Relaxed surfaces of SrAl2Si3S10 (P4/mcc)

Miller indices refer to the conventional cell with roughly a = 7.5 Å, c = 28.4 Å. A slab's termination, or an adsorbate's site, needn't be the most stable one. Unless it was free, the lattice is the bulk crystal's, which may come from another functional.

A (312) slab (40 Al, 200 S, 60 Si and 20 Sr atoms), relaxed in r2SCAN+rVV10 with the first 184 atoms held:
320
Lattice="23.6005 0 0 9.4402 28.8527 0 0 0 30.5027" pbc="T T F"
S 20.791 10.24 11.912
S 25.536 24.668 11.924
Sr 11.8 11.767 11.975
Sr 28.321 26.194 11.975
S 18.603 13.322 12.099
S 19.376 27.742 12.06
Si 3.54 3.115 12.214
Si 15.34 3.115 12.214
S 5.02 7.541 12.245
Si 8.26 17.542 12.214
Si 20.06 17.542 12.214
S 9.752 21.963 12.221
S 23.263 27.768 12.217
S 9.015 7.561 12.369
S 13.711 21.986 12.357
S 26.41 10.342 12.528
S 31.106 24.766 12.516
S 11.5 24.787 12.639
Si 3.54 0.36 12.671
Si 15.34 0.36 12.671
S 16.858 4.559 12.667
S 6.768 10.364 12.663
Si 8.26 14.786 12.671
Si 20.06 14.786 12.671
S 20.744 4.585 12.824
S 21.518 19.005 12.785
Sr 11.8 6.134 12.909
S 25.584 19.021 12.883
Sr 28.321 20.56 12.909
S 14.585 7.659 12.96
S 19.33 22.088 12.972
S 5.025 1.841 13.065
S 18.581 7.68 13.083
Al 8.26 11.968 13.138
Al 20.06 11.968 13.138
S 23.289 22.11 13.107
Al 12.98 26.394 13.138
Al 24.781 26.394 13.138
S 9.657 16.296 13.24
S 8.892 1.881 13.305
S 13.789 16.321 13.393
S 7.457 19.112 13.431
S 2.856 4.696 13.49
S 11.523 19.128 13.528
S 6.743 4.722 13.646
Si 8.26 9.144 13.606
Si 20.06 9.144 13.606
Si 12.98 23.57 13.606
Si 24.781 23.57 13.606
S 26.298 27.992 13.566
S 21.518 13.585 13.684
S 30.185 28.018 13.723
S 25.584 13.601 13.782
S 19.251 16.392 13.82
S 14.709 1.98 13.907
S 23.384 16.418 13.972
S 18.575 2.02 14.147
Al 8.26 6.319 14.075
Al 20.06 6.319 14.075
S 9.752 10.603 14.105
Al 12.98 20.746 14.075
Al 24.781 20.746 14.075
S 14.46 25.034 14.129
S 13.711 10.626 14.24
Sr 4.72 12.153 14.303
S 7.457 13.692 14.329
S 18.456 25.054 14.252
Sr 21.24 26.58 14.303
S 11.523 13.708 14.427
S 12.296 28.128 14.388
Si 8.26 3.501 14.542
Si 20.06 3.501 14.542
Si 12.98 17.928 14.542
Si 24.781 17.928 14.542
S 26.273 22.349 14.549
S 16.183 28.154 14.545
S 21.54 7.927 14.573
S 25.536 7.947 14.697
S 30.231 22.372 14.685
S 24.025 25.152 14.844
S 19.33 10.728 14.856
Si 8.26 0.746 14.999
Si 20.06 0.746 14.999
S 9.778 4.945 14.996
S 23.289 10.75 14.991
Si 12.98 15.172 14.999
Si 24.781 15.172 14.999
S 28.021 25.173 14.967
S 14.438 19.391 15.114
S 13.664 4.971 15.152
Sr 4.72 6.52 15.237
S 18.504 19.407 15.211
Sr 21.24 20.946 15.237
S 7.505 8.045 15.288
S 12.25 22.474 15.3
S 21.546 2.227 15.394
S 11.5 8.066 15.412
S 16.208 22.496 15.436
Al 12.98 12.354 15.466
Al 24.781 12.354 15.466
Al 17.7 26.781 15.466
Al 29.501 26.781 15.466
S 1.812 2.267 15.633
S 26.177 16.682 15.568
S 6.709 16.707 15.721
S 19.376 5.082 15.818
S 23.977 19.498 15.759
Si 12.98 9.53 15.934
Si 24.781 9.53 15.934
S 28.043 19.514 15.856
Si 17.7 23.956 15.934
Si 29.501 23.956 15.934
S 19.218 28.378 15.894
S 23.263 5.108 15.974
S 14.438 13.971 16.012
S 18.504 13.988 16.11
S 12.171 16.778 16.148
S 23.105 28.404 16.051
S 7.628 2.366 16.235
S 16.304 16.804 16.3
Al 12.98 6.705 16.403
Al 24.781 6.705 16.403
S 26.273 10.99 16.433
Al 17.7 21.132 16.403
Al 29.501 21.132 16.403
S 11.495 2.406 16.475
S 30.98 25.42 16.457
S 6.631 11.012 16.569
Sr 21.24 12.54 16.631
S 11.375 25.44 16.581
Sr 14.16 26.966 16.631
S 23.977 14.078 16.658
S 28.817 28.515 16.717
S 28.043 14.095 16.755
Si 12.98 3.887 16.87
Si 24.781 3.887 16.87
S 14.46 8.313 16.902
Si 17.7 18.314 16.87
Si 29.501 18.314 16.87
S 19.192 22.735 16.878
S 32.703 28.54 16.873
S 18.456 8.333 17.025
S 23.151 22.758 17.013
S 12.25 11.114 17.184
S 16.945 25.538 17.172
Si 1.18 1.132 17.327
Si 12.98 1.132 17.327
S 2.698 5.331 17.324
S 16.208 11.137 17.319
Si 5.9 15.558 17.327
Si 17.7 15.558 17.327
S 20.941 25.559 17.295
S 7.358 19.777 17.442
S 6.584 5.357 17.48
S 11.424 19.793 17.539
Sr 21.24 6.906 17.566
S 24.025 8.431 17.617
Sr 14.16 21.332 17.566
S 28.77 22.86 17.629
S 14.465 2.613 17.722
S 4.42 8.452 17.74
Al 5.9 12.74 17.794
Al 17.7 12.74 17.794
S 9.128 22.882 17.764
Al 10.62 27.167 17.794
Al 22.421 27.167 17.794
S 19.097 17.068 17.897
S 18.332 2.653 17.962
S 23.229 17.094 18.049
S 12.296 5.468 18.146
S 16.897 19.884 18.087
S 20.963 19.9 18.185
S 12.138 28.764 18.223
S 16.183 5.494 18.303
Si 5.9 9.916 18.263
Si 17.7 9.916 18.263
S 7.358 14.357 18.341
Si 10.62 24.342 18.263
Si 22.421 24.342 18.263
S 11.424 14.374 18.438
S 16.024 28.79 18.379
S 28.692 17.164 18.476
S 24.149 2.753 18.564
S 9.224 17.19 18.629
S 22.749 6.788 7.405
S 27.956 21.282 7.693
S 20.495 9.485 8.075
S 25.553 23.87 8.14
S 22.831 1.065 8.51
Al 22.012 11.078 8.673
Si 22.168 8.288 8.757
S 28.155 15.51 8.832
S 25.871 18.222 8.843
S 20.694 3.932 8.904
S 16 12.851 9.047
Si 27.148 22.728 8.987
S 23.679 9.752 9.094
S 21.232 12.981 9.053
Al 26.658 25.475 9.126
Al 22.365 5.501 9.171
Al 27.226 19.918 9.307
S 13.606 15.539 9.426
S 28.538 24.292 9.548
S 4.274 9.767 9.587
S 9.109 24.301 9.611
Sr 18.962 11.516 9.743
S 30.254 27.308 9.747
Si 22.258 2.738 9.765
S 25.778 13.017 9.776
Si 27.3 17.139 9.93
S 26.6 27.412 9.903
S 16.085 7.188 10.01
S 20.799 21.601 9.995
Sr 11.534 26.073 9.974
S 23.832 4.079 10.059
Si 31.65 28.837 10.217
S 13.758 9.927 10.323
Si 15.197 14.344 10.307
Si 14.8 17.026 10.283
S 18.45 24.241 10.332
Si 27.255 14.371 10.411
S 14.446 18.964 10.427
S 4.184 4.122 10.499
S 21.624 7.168 10.528
S 28.752 18.66 10.458
S 9.14 18.643 10.564
Sr 19.025 5.731 10.694
Al 27.139 11.529 10.728
S 26.486 21.57 10.674
S 30.423 21.745 10.692
S 25.625 7.312 10.801
Al 15.28 11.539 10.753
Sr 11.704 20.114 10.823
Al 31.74 26.018 10.77
S 16.498 15.973 10.867
S 15.958 1.54 10.956
S 20.849 15.905 11.058
S 18.614 18.682 11.192
Si 20.05 23.128 11.224
S 9.601 27.682 11.235
S 13.79 4.385 11.333
Si 15.318 8.731 11.264
Si 3.512 8.751 11.27
Si 8.252 23.197 11.278
Al 19.617 25.851 11.256
S 5.089 13.09 11.388
S 13.642 27.596 11.359
S 21.588 1.583 11.454
S 9.177 13.217 11.475
S 6.918 16.022 11.577
S 26.579 16.016 11.602
Al 3.516 5.926 11.665
Al 15.359 5.921 11.748
S 16.783 10.222 11.707
Al 8.22 20.358 11.733
Al 20.046 20.357 11.674
S 21.451 24.673 11.741
S 2.04 1.591 11.843
S 14.45 13.248 11.975
S 4.398 2.852 18.69
Al 17.729 7.092 18.732
Sr 14.175 13.085 18.707
Al 10.616 21.548 18.711
S 23.903 25.792 18.719
Al 5.942 7.159 18.782
S 19.122 11.367 18.842
Al 22.437 21.555 18.816
S 23.008 11.421 18.865
S 12.291 0.101 19.003
Si 6.128 1.751 18.961
S 16.802 14.459 18.973
S 20.886 14.467 19.018
S 27.965 25.933 18.99
Sr 30.582 27.526 18.964
Si 10.963 16.169 19.076
Si 17.732 4.232 19.219
Si 5.838 4.41 19.215
S 7.431 8.746 19.164
Si 22.432 18.712 19.202
Si 10.569 18.786 19.213
S 12.169 23.109 19.177
S 16.135 0.102 19.324
S 5.154 11.463 19.475
S 9.905 25.878 19.528
Sr 14.321 7.107 19.605
Si 22.386 15.925 19.63
Si 17.66 1.477 19.663
S 19.196 5.728 19.681
S 23.215 5.818 19.748
S 23.834 20.136 19.84
Sr 30.574 21.663 19.792
S 16.816 8.811 19.918
S 21.648 23.31 19.933
S 7.386 3.057 19.957
S 20.888 8.701 20.027
S 12.114 17.546 20.128
Al 22.296 13.123 20.208
S 25.84 23.314 20.294
Al 27.053 27.565 20.271
S 28.33 20.119 20.418
S 5.222 5.885 20.515
S 9.848 20.312 20.463
S 19.196 0.349 20.611
Si 22.292 10.296 20.551
S 21.077 3.137 20.743
S 23.729 14.737 20.723
S 21.523 17.531 20.749
Si 27.317 24.797 20.712
Al 27.492 22.001 20.799
S 23.037 0.017 20.936
S 17.064 3.167 20.905
Al 22.475 7.508 21.121
Si 22.725 1.959 21.193
Si 22.48 4.693 21.381
S 23.818 9.198 21.533
S 28.957 23.604 21.483
S 21.424 11.781 21.768
S 26.628 26.284 22.031
S 23.988 3.299 22.15
S 21.795 6.085 22.754

A (214) slab (32 Al, 160 S, 48 Si and 16 Sr atoms), relaxed in r2SCAN+rVV10 with the first 133 atoms held:
256
Lattice="16.6881 0 0 6.6752 31.4394 0 0 0 30.058" pbc="T T F"
S 8.414 7.251 11.863
Si 15.019 12.112 11.938
Si 18.357 27.831 11.938
S 1.599 1.253 12.012
S 10.428 4.298 12.036
S 13.448 10.653 12.027
S 4.544 7.418 12.219
Al 3.338 15.412 12.233
Al 6.675 31.132 12.233
S 6.566 4.428 12.314
S 15.482 7.477 12.345
S 9.475 10.84 12.427
S 18.445 13.833 12.408
Si 5.006 2.987 12.531
Si 8.344 18.707 12.531
S 3.876 10.923 12.602
S 6.787 17.234 12.57
S 11.612 7.644 12.701
S 14.507 14.013 12.791
Si 10.013 6.225 12.855
S 11.854 20.424 12.902
Si 13.35 21.945 12.855
S 16.591 11.11 13.002
S 8.856 14.088 12.952
S 19.436 17.437 13.002
Sr 6.675 9.527 13.15
Sr 10.013 25.246 13.15
Al 15.019 9.52 13.153
S 13.94 17.532 13.205
Al 18.357 25.239 13.153
S 4.918 14.268 13.335
S 7.741 20.607 13.293
S 16.8 23.626 13.259
Si 3.338 12.82 13.448
Si 6.675 28.54 13.448
S 9.901 17.735 13.638
S 18.96 20.753 13.604
S 21.783 27.092 13.561
Al 5.006 0.401 13.744
Sr 13.35 0.394 13.747
Al 8.344 16.121 13.744
Sr 16.688 16.114 13.747
S 12.761 23.828 13.691
S 7.265 23.923 13.894
S 17.844 27.272 13.945
S 10.11 30.25 13.895
Si 10.013 3.696 14.041
Si 13.35 19.416 14.041
S 14.847 20.936 13.995
S 12.194 27.348 14.105
S 8.414 2.277 14.196
S 19.914 24.126 14.326
S 22.825 30.438 14.294
Si 15.019 6.934 14.366
Si 18.357 22.653 14.366
S 8.256 27.528 14.489
S 17.226 30.52 14.47
S 4.544 2.444 14.552
S 13.46 5.493 14.583
S 15.482 2.503 14.678
Al 3.338 10.228 14.664
Al 6.675 25.948 14.664
S 9.597 5.623 14.86
S 18.427 8.668 14.885
S 13.253 30.707 14.87
S 11.612 2.67 15.034
S 6.772 12.07 15.049
Si 8.344 13.529 14.959
Si 11.682 29.249 14.959
S 3.753 5.716 15.058
S 14.557 8.835 15.24
Al 10.013 1.11 15.254
S 16.579 5.846 15.335
Al 13.35 16.83 15.254
S 8.807 8.894 15.367
S 2.799 12.258 15.448
S 11.77 15.25 15.429
Si 15.019 4.405 15.552
S 13.889 12.34 15.624
S 16.8 18.652 15.592
Si 18.357 20.124 15.552
S 4.937 9.061 15.722
S 7.832 15.43 15.813
Si 3.338 7.642 15.877
S 5.178 21.841 15.924
Si 6.675 23.362 15.877
S 9.916 12.528 16.024
S 18.869 15.505 15.973
S 12.761 18.854 16.024
Al 8.344 10.937 16.175
Sr 16.688 10.944 16.172
S 7.265 18.95 16.227
Al 11.682 26.657 16.175
Sr 20.026 26.664 16.172
S 17.754 22.025 16.314
S 10.125 25.043 16.281
S 14.931 15.685 16.357
Si 13.35 14.238 16.47
Si 16.688 29.957 16.47
S 12.285 22.171 16.626
S 15.108 28.51 16.583
S 19.914 19.152 16.659
S 6.086 25.246 16.713
Sr 6.675 1.812 16.769
Al 15.019 1.819 16.765
Sr 10.013 17.531 16.769
Al 18.357 17.538 16.765
S 13.448 0.228 16.917
S 17.277 25.341 16.916
S 8.172 22.354 17.016
S 11.169 28.69 16.967
Si 3.338 5.113 17.063
Si 6.675 20.833 17.063
S 22.207 28.765 17.127
S 1.739 3.694 17.218
S 9.475 0.415 17.316
S 13.238 25.543 17.348
Si 8.344 8.351 17.388
Si 11.682 24.071 17.388
S 3.876 0.498 17.492
S 18.268 28.945 17.511
S 14.557 3.861 17.573
S 6.785 6.91 17.605
S 8.807 3.92 17.7
Al 13.35 11.646 17.686
Al 16.688 27.365 17.686
S 16.591 0.685 17.891
S 2.922 7.04 17.882
S 11.751 10.086 17.907
Si 18.357 14.946 17.981
Si 21.695 30.666 17.981
S 4.937 4.087 18.055
S 16.785 13.488 18.071
S 8.706 24.607 8.006
S 11.934 31.053 8.119
S 6.424 27.343 8.171
S 13.737 27.414 8.267
Al 7.729 29.082 8.4
S 7.737 31.171 8.594
S 9.637 27.959 8.79
S 16.833 2.91 8.945
S 15.028 6.068 8.864
Al 12.877 29.367 8.865
Si 8.168 26.394 8.978
S 8.899 15.866 9.322
S 8.237 12.171 9.441
Al 9.65 13.936 9.476
S 10.599 9.445 9.579
Si 15.936 4.571 9.818
S 15.57 12.576 9.947
S 18.289 18.992 9.992
S 19.334 22.505 9.963
Al 8.28 23.776 10.024
S 11.441 12.847 10.148
S 3.902 16.144 10.147
S 6.774 22.125 10.188
Sr 13.354 8.093 10.346
Si 19.619 20.569 10.271
Sr 16.668 23.851 10.35
Si 13.275 27.033 10.296
Sr 10.04 30.633 10.303
Si 9.966 11.355 10.391
S 11.697 25.592 10.53
S 8.916 19.301 10.579
Sr 6.699 14.876 10.812
S 16.591 16.381 10.777
Al 15.575 14.577 10.887
S 4.648 19.6 10.941
S 13.985 22.471 10.866
S 16.747 28.806 10.937
Si 16.661 2.184 11.004
Si 19.911 17.965 11.012
S 7.82 25.756 11.013
S 18.849 25.918 11.064
S 12.804 28.948 11.081
S 15.06 0.843 11.179
S 9.878 22.689 11.241
Si 8.307 21.238 11.312
Al 18.09 30.507 11.26
S 14.895 26.044 11.352
S 7.224 29.116 11.477
S 5.497 1.15 11.648
S 11.403 1.113 11.646
Al 13.295 24.495 11.615
S 3.379 4.109 11.654
Al 10.01 8.823 11.657
S 16.109 4.155 11.841
S 19.905 29.294 11.824
Si 4.853 5.522 11.977
Si 8.499 5.814 17.939
S 13.842 7.146 18.078
Al 3.329 2.511 18.294
S 9.967 7.233 18.267
S 7.846 10.189 18.267
S 18.877 10.38 18.323
Al 6.716 18.276 18.304
S 12.803 13.656 18.439
S 5.087 16.781 18.638
Si 11.702 21.536 18.604
S 14.979 10.458 18.704
S 10.133 20.086 18.67
S 7.168 13.841 18.837
S 17.844 16.859 18.837
S 15.217 23.187 18.839
Si 13.352 9.116 18.905
S 12.197 17.019 18.902
Si 16.665 24.785 18.865
S 6.086 20.314 19.048
S 3.218 13.998 19.066
Sr 13.295 27.937 19.105
Al 18.374 12.422 19.277
S 11.094 23.474 19.334
S 20.092 26.572 19.296
Al 21.76 28.151 19.269
S 8.32 17.17 19.371
Si 16.889 22.12 19.491
S 5.347 23.549 19.486
Si 10.051 31.385 19.514
Sr 9.969 12.152 19.624
Si 6.716 15.76 19.64
S 17.139 20.172 19.625
Sr 16.722 3.408 19.672
Sr 20.016 19.123 19.659
S 13.229 20.654 19.738
S 8.562 29.894 19.729
S 16.086 26.62 19.758
Al 11.729 18.998 19.892
S 18.203 23.689 19.935
S 21.213 30.193 19.978
Si 13.936 6.713 20.114
S 16.845 8.163 20.279
Si 18.337 9.786 20.28
Si 21.63 25.523 20.323
S 2.78 1.833 20.358
S 6.528 26.865 20.416
Al 10.325 28.772 20.4
S 11.094 26.844 20.517
S 11.768 30.517 20.456
Si 1.831 7.082 20.854
Si 11.853 16.383 20.937
S 13.112 8.434 20.955
Al 7.119 13.413 21.049
S 2.073 5.129 21.076
S 14.616 5.121 21.08
S 10.387 14.814 21.128
S 3.225 8.573 21.204
Si 21.065 22.978 21.233
S 17.854 11.523 21.289
S 12.301 11.611 21.298
Al 12.299 13.699 21.513
S 6.302 15.368 21.678
S 13.602 15.439 21.738
S 8.051 11.708 21.774
S 11.309 18.167 21.909
S 20.399 21.222 21.854
S 20.903 24.784 22.251

A (211) slab (32 Al, 160 S, 48 Si and 16 Sr atoms), relaxed in r2SCAN+rVV10 with the first 153 atoms held:
256
Lattice="16.6881 0 0 -6.6752 28.659 0 0 0 31.7903" pbc="T T F"
Al 3.338 11.66 12.084
Sr 0 25.982 12.085
Al 8.344 25.99 12.084
S -2.181 10.156 12.172
S 4.835 15.955 12.188
S 2.799 24.484 12.163
S 8.856 10.176 12.347
S 6.787 18.738 12.341
Si 3.338 8.817 12.418
Si 8.344 23.146 12.418
S -2.799 24.507 12.356
S 1.739 4.424 12.467
Al 3.338 5.973 12.751
S 4.918 10.226 12.768
S 2.748 18.794 12.815
Sr 0 20.31 12.75
Al 8.344 20.303 12.751
S 9.916 24.558 12.794
S 14.557 4.469 12.857
S 8.807 4.486 12.996
S 6.787 13.282 12.981
S -2.748 18.82 13.038
Si 3.338 3.136 13.084
Si 8.344 17.466 13.084
S -4.937 27.626 13.107
Si 3.338 0.362 13.409
S 4.937 4.531 13.386
Si 8.344 14.692 13.409
S 2.748 13.337 13.455
S 9.901 18.876 13.512
S 7.882 27.672 13.497
S 2.131 27.688 13.636
S 6.772 7.599 13.699
Sr 0 11.847 13.743
Al 8.344 11.855 13.742
S -2.748 13.363 13.678
S -4.918 21.932 13.724
Al -3.338 26.184 13.742
S -1.739 27.734 14.026
S 2.799 7.65 14.137
Si 8.344 9.011 14.075
S 7.832 21.981 14.146
Si -3.338 23.341 14.075
S 9.901 13.419 14.152
S 13.889 7.673 14.33
S 11.854 16.203 14.305
S 2.181 22.002 14.321
Sr 0 6.175 14.408
Al 8.344 6.168 14.409
Al -3.338 20.497 14.409
S 6.785 1.895 14.491
Si 8.344 3.331 14.741
S 7.741 16.253 14.733
Si -3.338 17.66 14.741
S -1.757 22.051 14.742
S 2.922 1.931 14.795
S 9.916 7.724 14.768
S 13.766 1.956 15.012
S 0.097 24.822 15.04
Si 8.344 0.556 15.067
S 11.77 10.495 15.065
Si -3.338 14.886 15.067
S 2.272 16.293 15.075
S 9.904 1.992 15.317
Al 13.35 12.049 15.399
Al 1.669 26.378 15.399
Sr 10.013 26.371 15.4
S 7.832 10.544 15.487
S -1.841 16.343 15.503
S -3.876 24.873 15.478
Si 13.35 9.205 15.733
S 2.181 10.565 15.662
S 0.112 19.127 15.656
Si 1.669 23.535 15.733
S 7.214 24.896 15.671
S 11.751 4.812 15.782
Al 13.35 6.362 16.066
S -1.757 10.614 16.083
S -3.927 19.183 16.13
Al 1.669 20.691 16.066
Sr 10.013 20.699 16.065
S 3.241 24.947 16.109
S 7.882 4.858 16.172
S 2.131 4.874 16.311
S 0.112 13.67 16.296
Si 13.35 3.525 16.399
Si 1.669 17.854 16.399
S 7.265 19.209 16.353
S 5.076 28.015 16.422
Si 13.35 0.751 16.724
S 14.949 4.92 16.701
Si 1.669 15.08 16.724
S 12.761 13.726 16.77
S 3.226 19.264 16.827
S 1.206 28.06 16.812
S 0.097 7.988 17.014
S 7.265 13.752 16.993
S 5.095 22.32 17.039
S -4.544 28.077 16.951
Al 1.669 12.243 17.057
Sr 10.013 12.236 17.058
Al 6.675 26.573 17.057
S 8.274 28.122 17.341
Si 1.669 9.4 17.39
Si 6.675 23.729 17.39
S 12.812 8.039 17.452
S 3.226 13.808 17.467
S 1.156 22.37 17.46
S 7.214 8.062 17.645
S 5.178 16.591 17.62
S -4.494 22.39 17.636
Al 1.669 6.556 17.724
Sr 10.013 6.564 17.723
Al 6.675 20.886 17.724
S 0.109 2.284 17.806
S 1.065 16.642 18.048
S 12.935 2.319 18.11
Si 1.669 3.719 18.056
S 3.241 8.113 18.083
Si 6.675 18.049 18.056
S 8.256 22.44 18.057
S 7.091 2.345 18.327
Si 1.669 0.945 18.381
S 5.095 10.884 18.38
Si 6.675 15.275 18.381
S 12.285 16.682 18.39
S 10.11 25.21 18.355
S 3.228 2.381 18.631
Al 6.675 12.438 18.714
Al -5.006 26.767 18.714
Sr 3.338 26.759 18.715
S 1.156 10.933 18.801
S 8.172 16.732 18.818
S 6.137 25.262 18.793
Si 6.675 9.594 19.048
S 12.194 10.954 18.977
S 10.125 19.516 18.971
Si -5.006 23.924 19.048
S 0.538 25.284 18.986
S 5.076 5.201 19.097
Al 6.675 6.751 19.381
S 8.256 11.003 19.398
S 6.086 19.571 19.445
Sr 3.338 21.088 19.38
Al 11.682 21.08 19.381
S -3.435 25.336 19.424
S 1.206 5.247 19.487
S 12.144 5.263 19.626
S 10.125 14.059 19.611
Si 6.675 3.914 19.714
Si 11.682 18.243 19.714
S 0.589 19.597 19.668
S -1.599 28.403 19.737
S 10.02 6.901 7.401
S 9.74 1.093 8.141
S 7.934 9.567 8.549
S -0.885 15.567 8.589
Si 9.678 8.335 8.908
S 7.96 4.094 9.017
S -1.194 9.701 9.025
Al 9.523 11.122 8.993
S 3.896 24.145 9.022
Al 9.785 5.528 9.126
S 11.237 9.784 9.065
Sr 6.426 25.909 9.213
S 8.855 13.029 9.532
Si 9.518 2.753 9.556
S 11.244 3.916 9.649
S 15.351 4.049 9.637
S 13.517 13.028 9.712
S 3.934 18.468 9.707
S 1.406 27.024 9.653
Sr 6.522 19.906 9.816
Si 9.486 0 9.914
S -0.249 18.795 10.098
Si -1.56 14.229 10.206
Si -0.9 16.912 10.168
Al -1.718 11.391 10.347
S 3.94 12.988 10.346
S 1.72 21.617 10.318
S 8.699 27.303 10.28
S 13.368 7.254 10.433
Al 3.148 25.811 10.398
Sr 6.673 11.512 10.571
S 4.554 27.533 10.593
S 9.41 7.129 10.677
Si -1.711 8.589 10.761
S -0.02 12.907 10.794
Si 3.304 22.978 10.752
S 1.89 15.823 10.919
S 8.763 21.616 10.923
Al 14.902 5.771 11.016
S 3.939 7.297 11.01
Al 3.224 20.113 11.089
S 13.397 1.515 11.215
S 9.034 1.525 11.279
Sr 6.741 5.843 11.255
Si 14.992 2.991 11.397
S -0.141 7.267 11.445
Si 3.349 17.268 11.441
S 4.848 21.665 11.433
S 3.77 1.563 11.686
S 1.781 10.098 11.71
S -1.859 15.847 11.661
S 8.902 15.928 11.726
S 6.755 24.422 11.693
Si 14.956 0.225 11.789
Si 3.347 14.466 11.756
S -0.137 1.586 11.945
Si 6.65 1.078 20.034
S 8.242 5.338 20.035
Si 11.711 15.448 20.045
S 6.046 14.112 20.089
S -3.478 19.616 20.124
S -5.503 28.496 20.068
Sr 3.315 12.858 20.188
S 5.529 28.44 20.181
S 10.1 8.279 20.263
S -1.504 22.663 20.416
Al 11.671 12.601 20.469
Al -0.066 26.909 20.455
Sr 3.436 6.789 20.735
Si 11.635 9.751 20.683
S 11.083 22.776 20.699
Si 0.04 24.087 20.734
S 1.574 28.505 20.671
S 6.019 8.441 20.761
S 13.207 14.188 20.818
S 0.691 13.756 20.943
S 5.439 22.74 20.912
S 10.154 2.628 21.027
S -1.189 16.869 21.017
Al 11.735 6.918 21.119
Al 0.016 21.246 21.173
Si 0.502 15.73 21.264
S 11.053 17.011 21.345
S 1.658 22.775 21.328
S 6.211 2.735 21.399
Si 11.677 4.08 21.364
S 13.233 8.548 21.354
Si 0.295 18.469 21.421
Si 11.727 1.291 21.634
S 3.506 25.691 21.573
S 13.28 2.763 21.838
S 1.955 17.067 21.865
S 3.538 19.81 22.025
Al 5.169 27.151 22.044
S 11.012 11.213 22.074
S -0.452 25.559 22.159
Si 5.042 24.357 22.292
Al 4.282 21.699 22.539
S 6.678 25.627 22.636
S 11.251 5.556 22.808
S -0.335 19.789 22.874
S 11.381 0.21 23.387
S 4.389 23.289 24.027
